Relaxed structures: K2NaLaF6

Biaxial strain was applied to K2NaLaF6 in the (001) plane. Positive strain is tensile. The atoms and the rest of the lattice relaxed, so that the only stress is the imposed one.

K2NaLaF6 (I4/m), -1.5% biaxial strain in the (001) plane, relaxed in HSE06 (VASP):
{"group": "I4/m", "cell": {"a": 6.205, "c": 9.244}, "sites": [["F", "4e", 0, 0, 0.25], ["F", "8h", 0.1724, 0.6736, 0], ["K", "4d", 0, 0.5, 0.25], ["La", "2b", 0, 0, 0.5], ["Na", "2a", 0, 0, 0]]}

K2NaLaF6 (I4/m), -1.5% biaxial strain in the (001) plane, relaxed in PBEsol (VASP):
{"group": "I4/m", "cell": {"a": 6.142, "c": 9.169}, "sites": [["F", "4e", 0, 0, 0.2492], ["F", "8h", 0.1693, 0.6719, 0], ["K", "4d", 0, 0.5, 0.25], ["La", "2b", 0, 0, 0.5], ["Na", "2a", 0, 0, 0]]}

K2NaLaF6 (I4/m), -1.5% biaxial strain in the (001) plane, relaxed in r2SCAN (VASP):
{"group": "I4/m", "cell": {"a": 6.106, "c": 9.184}, "sites": [["F", "4e", 0, 0, 0.2478], ["F", "8h", 0.1667, 0.6749, 0], ["K", "4d", 0, 0.5, 0.25], ["La", "2b", 0, 0, 0.5], ["Na", "2a", 0, 0, 0]]}

K2NaLaF6 (I4/m), -0.75% biaxial strain in the (001) plane, relaxed in HSE06 (VASP):
{"group": "I4/m", "cell": {"a": 6.252, "c": 9.187}, "sites": [["F", "4e", 0, 0, 0.2491], ["F", "8h", 0.1738, 0.3253, 0.5], ["K", "4d", 0, 0.5, 0.25], ["La", "2b", 0, 0, 0.5], ["Na", "2a", 0, 0, 0]]}

K2NaLaF6 (I4/m), -0.75% biaxial strain in the (001) plane, relaxed in PBEsol (VASP):
{"group": "I4/m", "cell": {"a": 6.189, "c": 9.128}, "sites": [["F", "4e", 0, 0, 0.2486], ["F", "8h", 0.1716, 0.6722, 0], ["K", "4d", 0, 0.5, 0.25], ["La", "2b", 0, 0, 0.5], ["Na", "2a", 0, 0, 0]]}

K2NaLaF6 (I4/m), -0.75% biaxial strain in the (001) plane, relaxed in r2SCAN (VASP):
{"group": "I4/m", "cell": {"a": 6.152, "c": 9.145}, "sites": [["F", "4e", 0, 0, 0.2472], ["F", "8h", 0.169, 0.6753, 0], ["K", "4d", 0, 0.5, 0.25], ["La", "2b", 0, 0, 0.5], ["Na", "2a", 0, 0, 0]]}

K2NaLaF6 (I4/m), +0.75% biaxial strain in the (001) plane, relaxed in HSE06 (VASP):
{"group": "I4/m", "cell": {"a": 6.346, "c": 9.125}, "sites": [["F", "4e", 0, 0, 0.248], ["F", "8h", 0.1733, 0.3212, 0.5], ["K", "4d", 0, 0.5, 0.25], ["La", "2b", 0, 0, 0.5], ["Na", "2a", 0, 0, 0]]}

K2NaLaF6 (I4/m), +0.75% biaxial strain in the (001) plane, relaxed in PBEsol (VASP):
{"group": "I4/m", "cell": {"a": 6.282, "c": 9.055}, "sites": [["F", "4e", 0, 0, 0.2475], ["F", "8h", 0.1721, 0.324, 0.5], ["K", "4d", 0, 0.5, 0.25], ["La", "2b", 0, 0, 0.5], ["Na", "2a", 0, 0, 0]]}

K2NaLaF6 (I4/m), +0.75% biaxial strain in the (001) plane, relaxed in r2SCAN (VASP):
{"group": "I4/m", "cell": {"a": 6.245, "c": 9.073}, "sites": [["F", "4e", 0, 0, 0.2462], ["F", "8h", 0.1737, 0.676, 0], ["K", "4d", 0, 0.5, 0.25], ["La", "2b", 0, 0, 0.5], ["Na", "2a", 0, 0, 0]]}

K2NaLaF6 (I4/m), +1.5% biaxial strain in the (001) plane, relaxed in HSE06 (VASP):
{"group": "I4/m", "cell": {"a": 6.394, "c": 9.08}, "sites": [["F", "4e", 0, 0, 0.2472], ["F", "8h", 0.1727, 0.3192, 0.5], ["K", "4d", 0, 0.5, 0.25], ["La", "2b", 0, 0, 0.5], ["Na", "2a", 0, 0, 0]]}

K2NaLaF6 (I4/m), +1.5% biaxial strain in the (001) plane, relaxed in PBEsol (VASP):
{"group": "I4/m", "cell": {"a": 6.329, "c": 9.022}, "sites": [["F", "4e", 0, 0, 0.2469], ["F", "8h", 0.1717, 0.322, 0.5], ["K", "4d", 0, 0.5, 0.25], ["La", "2b", 0, 0, 0.5], ["Na", "2a", 0, 0, 0]]}

K2NaLaF6 (I4/m), +1.5% biaxial strain in the (001) plane, relaxed in r2SCAN (VASP):
{"group": "I4/m", "cell": {"a": 6.292, "c": 9.04}, "sites": [["F", "4e", 0, 0, 0.2457], ["F", "8h", 0.1759, 0.6761, 0], ["K", "4d", 0, 0.5, 0.25], ["La", "2b", 0, 0, 0.5], ["Na", "2a", 0, 0, 0]]}

K2NaLaF6 (I4/m), +1.5% biaxial strain in the (001) plane, other dimensions held, relaxed in HSE06 (VASP):
{"group": "I4/m", "cell": {"a": 6.394, "c": 9.166}, "sites": [["F", "4e", 0, 0, 0.2485], ["F", "8h", 0.1726, 0.3193, 0.5], ["K", "4d", 0, 0.5, 0.25], ["La", "2b", 0, 0, 0.5], ["Na", "2a", 0, 0, 0]]}

K2NaLaF6 (I4/m), +1.5% biaxial strain in the (001) plane, other dimensions held, relaxed in PBEsol (VASP):
{"group": "I4/m", "cell": {"a": 6.329, "c": 9.089}, "sites": [["F", "4e", 0, 0, 0.248], ["F", "8h", 0.1714, 0.3221, 0.5], ["K", "4d", 0, 0.5, 0.25], ["La", "2b", 0, 0, 0.5], ["Na", "2a", 0, 0, 0]]}

K2NaLaF6 (I4/m), +1.5% biaxial strain in the (001) plane, other dimensions held, relaxed in r2SCAN (VASP):
{"group": "I4/m", "cell": {"a": 6.292, "c": 9.105}, "sites": [["F", "4e", 0, 0, 0.2467], ["F", "8h", 0.1757, 0.6757, 0], ["K", "4d", 0, 0.5, 0.25], ["La", "2b", 0, 0, 0.5], ["Na", "2a", 0, 0, 0]]}
